Relaxed surfaces of CaInSe2 (Fd-3m)

Miller indices refer to the conventional cell with roughly a = 11.7 Å. A slab's termination, or an adsorbate's site, needn't be the most stable one. Unless it was free, the lattice is the bulk crystal's, which may come from another functional.

A (100) slab (8 Ca, 8 In and 16 Se atoms), relaxed in r2SCAN+rVV10 with the first 16 atoms held:
32
Lattice="8.3628 0 0 0 8.3628 0 0 0 23.9062" pbc="T T F"
In 0 0 10.475
In 4.181 0 10.475
Se 2.091 2.102 10.467
Se 6.272 2.102 10.483
Ca 0 4.181 10.475
Ca 4.181 4.181 10.475
Se 2.091 6.261 10.467
Se 6.272 6.261 10.483
Se 4.193 0 13.439
Se 8.351 0 13.439
In 2.091 2.091 13.431
Ca 6.272 2.091 13.431
Se 4.193 4.181 13.423
Se 8.351 4.181 13.423
In 2.091 6.272 13.431
Ca 6.272 6.272 13.431
In 6.272 2.166 6.987
In 6.272 6.197 6.987
Ca 2.091 2.127 7.565
Se 0.103 4.181 7.6
Se 4.079 4.181 7.6
Ca 2.091 6.236 7.565
Se 0.078 0 7.865
Se 4.104 0 7.865
Se 2.091 2.013 16.041
Se 2.091 6.35 16.041
Ca 4.217 0 16.341
Ca 8.327 0 16.341
Se 6.272 1.988 16.306
Se 6.272 6.375 16.306
In 4.257 4.181 16.919
In 8.287 4.181 16.919

A (210) slab (16 Ca, 16 In and 32 Se atoms, net moment 2 μB), relaxed in r2SCAN+rVV10 with the first 24 atoms held:
64
Lattice="11.8268 0 0 -5.9134 13.2227 0 0 0 25.6126" pbc="T T F"
Se 0.008 5.293 11.491
Ca 2.957 5.289 11.48
Se 5.905 5.285 11.47
In 8.87 5.289 11.48
Se -2.949 11.89 11.484
Ca 0 11.9 11.48
Se 2.949 11.911 11.477
In 5.913 11.9 11.48
Se -0.008 1.326 12.813
In 2.957 1.322 12.803
Se 5.921 1.319 12.792
Ca 8.87 1.322 12.803
Se -2.949 7.944 12.799
Ca 0 7.934 12.803
Se 2.949 7.923 12.806
In 5.913 7.934 12.803
Ca 0 3.967 14.125
Se 2.949 3.978 14.121
In 5.913 3.967 14.125
Se 8.878 3.956 14.129
Ca -2.957 10.578 14.125
Se -0.008 10.575 14.114
In 2.957 10.578 14.125
Se 5.921 10.582 14.136
In 0.031 10.62 7.297
Se 3.14 10.799 7.63
Se -3.052 11.168 7.658
Ca 5.952 11.096 7.772
In 0.003 6.538 8.613
Se 5.906 0 8.853
Ca 8.858 0.116 8.999
Se 3.127 6.857 8.995
Se 8.74 6.536 9.086
Ca 5.937 6.84 9.134
In 3.106 0.03 9.167
Se -0.019 0.235 9.209
In -0.144 3.212 9.246
In 2.891 9.337 9.821
Se 3.029 2.54 9.953
Ca -2.867 9.24 10.082
Se 0.139 9.297 10.135
Se 5.91 9.477 10.138
Ca 5.918 2.548 10.225
Se 8.788 2.771 10.252
Se 5.906 6.522 15.28
Ca 2.996 6.677 15.377
Se 2.826 13.135 15.42
Se 3.101 0.005 15.465
Ca 0.015 0.062 15.513
In 5.916 0.052 15.639
Se 0.072 6.807 15.622
Se 6.005 2.553 16.485
In -2.753 6.191 16.511
In 0.028 9.337 16.46
Ca 8.877 2.595 16.613
Ca 5.959 9.179 16.637
Se -0.175 2.667 16.687
Se -2.849 9.076 16.684
Se 2.922 9.309 16.695
In 2.663 2.808 16.995
Se -0.066 11.622 17.808
Ca -2.953 11.639 17.857
Se 6.108 11.664 17.954
In 3.25 11.864 18.32

A (110) slab (12 Ca, 12 In and 24 Se atoms, net moment 0.8 μB), relaxed in r2SCAN+rVV10 with the first 16 atoms held:
48
Lattice="8.3628 0 0 0 11.8268 0 0 0 25.4849" pbc="T T F"
Se 2.091 0.008 11.714
Ca 2.091 2.957 11.703
In 6.272 2.957 11.703
Se 2.091 5.905 11.691
Se 6.272 5.921 11.691
In 2.091 8.87 11.703
Ca 6.272 8.87 11.703
Se 6.272 11.819 11.714
Ca 0 0 13.793
Ca 4.181 0 13.793
Se 0.011 2.949 13.793
Se 4.17 2.949 13.793
In 0 5.913 13.793
In 4.181 5.913 13.793
Se 4.193 8.878 13.793
Se 8.351 8.878 13.793
In 6.272 3.303 7.25
In 2.091 8.524 7.25
Se 2.091 5.697 7.611
Se 6.272 6.13 7.611
Se 2.091 0.078 7.85
Ca 2.091 2.939 7.774
Ca 6.272 8.888 7.774
Se 6.272 11.749 7.85
In 0 0 9.54
In 4.181 0 9.54
Ca 0 5.913 9.544
Ca 4.181 5.913 9.544
Se 4.258 2.863 9.661
Se 8.287 2.863 9.661
Se 0.076 8.963 9.661
Se 4.105 8.963 9.661
Se 6.272 5.872 15.787
Se 2.091 5.955 15.787
Se 6.272 0.133 15.915
Ca 2.091 2.881 15.933
Ca 6.272 8.946 15.933
Se 2.091 11.694 15.915
In 6.272 2.908 16.123
In 2.091 8.919 16.123
Ca 0 5.913 17.675
Ca 4.181 5.913 17.675
Se 4.258 3.111 17.82
Se 8.286 3.111 17.82
Se 0.076 8.716 17.82
Se 4.105 8.716 17.82
In 0 0 18.241
In 4.181 0 18.241

A (211) slab (20 Ca, 20 In and 40 Se atoms), relaxed in r2SCAN+rVV10 with the first 24 atoms held:
80
Lattice="8.3628 0 0 0 20.4845 0 0 0 27.0906" pbc="T T F"
Ca 2.091 0 12.338
In 6.272 0 12.338
Se 6.272 5.135 12.338
In 2.091 10.242 12.338
Ca 6.272 10.242 12.338
Se 6.272 15.349 12.338
Se 2.091 15.359 12.325
Se 2.091 5.126 12.351
Ca 0 6.828 13.545
Ca 4.181 6.828 13.545
Se 4.193 11.954 13.539
Se 8.351 11.954 13.539
In 0 17.07 13.545
In 4.181 17.07 13.545
Se 0.011 1.702 13.552
Se 4.17 1.702 13.552
Se 6.272 8.531 14.739
Ca 2.091 3.414 14.752
In 6.272 3.414 14.752
Se 2.091 8.521 14.752
In 2.091 13.656 14.752
Ca 6.272 13.656 14.752
Se 2.091 18.791 14.752
Se 6.272 18.782 14.766
In 6.272 13.584 7.386
Se 6.272 19.008 7.689
Se 2.091 19.127 7.731
Ca 6.272 3.826 7.918
In 0.018 10.24 8.72
In 4.164 10.24 8.72
Se 4.287 15.316 8.693
Se 8.257 15.316 8.693
Se 0.008 5.216 8.973
Se 4.174 5.216 8.973
In 2.091 7.298 9.041
Ca 0.019 20.335 9.005
Ca 4.163 20.335 9.005
In 6.272 16.921 9.109
Ca 2.091 17.043 9.563
Se 6.272 1.912 9.912
Se 6.272 11.908 9.983
Se 2.091 1.887 10.08
Ca 6.272 6.91 10.101
Se 2.091 11.783 10.12
Ca 4.221 13.688 11.045
Ca 8.323 13.688 11.045
In 0.105 3.518 11.133
In 4.077 3.518 11.133
Se 0.039 8.619 11.254
Se 4.142 8.619 11.254
Se 0.049 18.554 11.314
Se 4.132 18.554 11.314
Se 0.101 15.391 15.717
Se 4.08 15.391 15.717
Ca 0.064 0.031 15.994
Ca 4.117 0.031 15.994
In 0.021 10.258 16.019
In 4.16 10.258 16.019
Se 0.018 5.302 16.121
Se 4.163 5.302 16.121
In 6.272 7.023 16.936
Se 2.091 12.086 16.956
Se 2.091 1.813 17.128
Se 6.272 11.911 17.087
Ca 6.272 16.955 17.158
Ca 2.091 7.042 17.252
Se 6.272 1.483 17.507
Se 4.388 8.489 18.221
Se 8.156 8.489 18.221
Ca 4.225 13.818 18.273
Ca 8.319 13.818 18.273
Se 0.029 18.726 18.299
Se 4.152 18.726 18.299
In 0.049 3.381 18.444
In 4.132 3.381 18.444
In 2.091 17.237 18.487
Se 6.272 15.268 19.351
Ca 6.272 19.991 19.467
In 6.272 10.186 19.631
Se 2.091 15.092 19.713
